Relaxed point defects in Sr3Se2Sb2AlLi (P2/m)

Each is one defect in a periodic cell, named by the atoms that it adds and removes. Nearby atoms may have rearranged, and its site needn't be the most stable one. Unless it was free, the lattice is the bulk crystal's, which may come from another functional.

One Se vacancy (Al8Li8Sb16Se15Sr24), relaxed in r2SCAN:
71
Lattice="0 -8.9715 0 7.8586 -4.4857 -0.018 -2.6845 0 29.8875" pbc="T T T"
Sr 7.856 -8.971 -0.009
Sr 3.927 -6.728 -0.002
Sr 7.857 -4.486 -0.01
Sr 3.927 -2.244 -0.002
Se 6.549 -11.218 1.78
Se 2.617 -8.971 1.791
Se 6.549 -6.725 1.78
Se 2.616 -4.486 1.805
Sr 5.245 -8.971 3.562
Sr 1.302 -6.735 3.586
Sr 5.241 -4.486 3.566
Sr 1.302 -2.237 3.586
Se 3.934 -11.21 5.352
Se 3.934 -6.733 5.352
Se -0.004 -4.486 5.366
Sr 6.543 -11.22 7.14
Sr 2.652 -8.971 7.13
Sr 6.543 -6.723 7.14
Sr 2.645 -4.486 7.119
Sb 1.308 -6.73 9.185
Sb 1.308 -2.242 9.185
Sb 5.302 -8.971 9.272
Sb 5.296 -4.486 9.278
Li 3.941 -11.213 10.103
Al 0.004 -8.971 10.078
Li 3.941 -6.73 10.103
Al 0.012 -4.486 10.082
Al 5.211 -8.971 11.985
Li 1.268 -6.729 11.972
Al 5.211 -4.486 11.988
Li 1.268 -2.243 11.972
Sb -0.084 -8.971 12.792
Sb -0.086 -4.486 12.794
Sb 3.907 -11.213 12.88
Sb 3.907 -6.73 12.88
Sr 2.588 -8.971 14.932
Sr -1.34 -6.729 14.939
Sr 2.587 -4.486 14.931
Sr -1.34 -2.242 14.939
Sb 1.269 -6.729 16.986
Sb 1.269 -2.242 16.986
Sb 5.262 -8.971 17.069
Sb 5.261 -4.486 17.069
Li 3.908 -11.214 17.895
Al -0.037 -8.971 17.879
Li 3.908 -6.729 17.895
Al -0.036 -4.486 17.879
Al 5.167 -8.971 19.78
Li 1.234 -6.729 19.764
Al 5.166 -4.486 19.78
Li 1.234 -2.243 19.764
Sb -0.125 -8.971 20.588
Sb -0.125 -4.486 20.588
Sb 3.866 -11.214 20.676
Sb 3.866 -6.729 20.676
Sr 2.534 -8.971 22.75
Sr -1.371 -6.728 22.728
Sr 2.534 -4.486 22.75
Sr -1.371 -2.243 22.728
Se 5.176 -8.971 24.51
Se 1.236 -6.729 24.524
Se 5.177 -4.486 24.511
Se 1.236 -2.243 24.524
Sr 3.868 -11.214 26.3
Sr -0.075 -8.971 26.319
Sr 3.868 -6.729 26.3
Sr -0.075 -4.486 26.318
Se 2.553 -8.971 28.094
Se -1.377 -6.728 28.109
Se 2.552 -4.486 28.093
Se -1.377 -2.244 28.109
